Relaxed structures from a DFT study of C on O's site next to Ga on Si's site in SiO2 (P3221)

They can include metastable forms, forms that only their symmetry keeps from distorting, and reference structures, such as a clean host or a free molecule. Many lattices were held, and may come from another functional. Learned potentials proposed many of the starting structures, and made any amorphous part.

A supercell with the defect (1 C, 1 Ga, 95 O and 47 Si atoms, net moment 1 μB), relaxed in HSE06:
144
Lattice="-12.2981 4.2602 0 -2.4596 -12.7805 0 7.3788 4.2602 10.8321" pbc="T T T"
Si -6.079 -10.527 0.01
Si -13.428 -6.208 0.022
Si -8.516 -6.214 0.048
Si -8.565 2.283 0.023
O -2.182 -6.153 0.382
O -4.619 -1.846 0.504
O -9.542 -1.799 0.618
O -11.982 2.503 0.63
O -7.085 2.483 0.62
O -4.64 -10.245 0.672
O -11.968 -6.044 0.662
O -7.075 -5.956 0.712
O -12.031 -2.483 1.05
O -2.165 -10.978 1.149
O -4.628 -6.765 1.133
O -7.067 -2.572 1.126
O -9.525 -6.73 1.2
O -2.152 -2.471 1.154
O -9.52 1.842 1.239
O -4.634 1.832 1.193
Si -1.229 -6.538 1.611
Si -3.641 -2.243 1.719
Si -3.617 -10.756 1.809
Si -10.987 -6.507 1.844
Si -6.054 -6.505 1.834
Si -8.513 -2.274 1.766
Si -11.005 2.026 1.819
Si -6.099 2.054 1.822
O -1.717 -7.861 2.383
O -4.132 -3.6 2.425
O -11.499 0.614 2.396
O -1.641 0.629 2.446
O -11.503 -7.873 2.524
O -6.583 -7.886 2.466
O -9.018 -3.64 2.454
O -6.558 0.685 2.531
O -1.29 -5.27 2.609
O -3.656 -1.039 2.79
O -8.404 -1.134 2.895
O -6.091 3.234 2.926
O -3.548 -9.64 2.974
O -5.922 -5.42 3.014
O -10.971 -5.339 2.958
O 1.325 -1.113 2.979
Si -0.073 -4.565 3.396
Si -2.581 -0.099 3.535
Si -7.56 -8.475 3.609
Si -2.607 -8.482 3.578
Si -5.003 -4.245 3.615
Si -10.084 -4.138 3.552
Si -7.508 -0.021 3.63
Si -10.015 4.26 3.642
O -11.128 -2.903 3.825
C 0.942 -5.859 4.198
O -3.53 -7.356 4.264
O -8.42 -7.266 4.252
O -5.968 -3.144 4.278
O -8.498 1.078 4.27
O 1.356 1.138 4.301
O -3.392 1.011 4.365
O -0.701 -3.587 4.53
O -1.651 -1.045 4.453
O -1.632 -9.102 4.703
O -4.003 -4.826 4.74
O -4.203 3.544 4.715
O -9.255 -4.759 4.807
O -6.606 -0.673 4.8
O -9.104 3.585 4.791
Si -1.087 -2.248 5.35
Si -3.586 -6.228 5.419
Si -8.613 -6.137 5.399
Si -6.026 -2.031 5.445
Si -8.587 2.199 5.422
Si -3.636 2.207 5.415
Si 1.281 2.308 5.408
Ga 1.363 -5.772 6.04
O -4.546 -1.749 6.022
O -2.136 -6.071 6.107
O -7.175 -5.85 6.073
O 0.261 -1.726 6.069
O -7.149 2.449 6.089
O -2.238 2.564 6.129
O 2.72 2.553 6.078
O -9.2 -1.501 6.292
O -4.694 -6.647 6.517
O -2.144 -2.634 6.504
O -4.681 1.687 6.527
O -7.133 6.038 6.532
O 2.68 -2.592 6.552
O 0.245 1.869 6.561
O -6.909 -2.596 6.676
O 0.308 -6.732 7.087
Si -6.141 -6.41 7.187
Si -3.568 -2.305 7.179
Si 1.242 -2.299 7.205
Si -6.105 1.967 7.218
Si -1.201 2.029 7.239
Si 3.725 2.009 7.213
Si -1.245 -6.512 7.387
Si -8.342 -2.308 7.365
O -9.062 -3.673 7.843
O -4.138 -3.653 7.846
O 0.67 -3.732 7.758
O -1.646 0.594 7.821
O 3.18 0.609 7.81
O -4.195 4.967 7.79
O -1.839 -7.896 7.942
O -6.62 0.606 7.91
O -3.445 -1.202 8.349
O -5.981 3.123 8.331
O -6.042 -5.344 8.395
O 1.338 -1.216 8.384
O 3.831 3.089 8.404
O -1.331 -5.324 8.5
O -1.179 3.077 8.463
O 4.081 -5.637 8.674
Si 2.317 -8.543 9.025
Si -0.229 -4.277 9.032
Si -5.078 -4.22 9.028
Si -2.567 -0.023 8.995
Si 2.255 -0.025 8.97
Si -5.051 4.271 8.969
Si -7.478 -0.028 9.119
Si -0.268 4.234 9.105
O 3.699 -3.229 9.606
O -3.529 1.114 9.604
O 1.298 1.111 9.588
O -1.014 -3.054 9.708
O -5.972 -3.04 9.666
O -5.994 5.355 9.691
O 1.398 -7.443 9.751
O -1.204 5.364 9.756
O 0.78 -4.928 10.105
O 3.188 -0.66 10.12
O -4.06 3.633 10.073
O 5.751 3.615 10.149
O -4.157 -4.866 10.187
O -1.656 -0.589 10.203
O 0.712 3.611 10.223
O -6.483 -0.487 10.31
Si 3.682 -2.064 10.727
Si -3.6 2.247 10.751
Si 1.271 2.208 10.773
Si 6.244 2.245 10.819
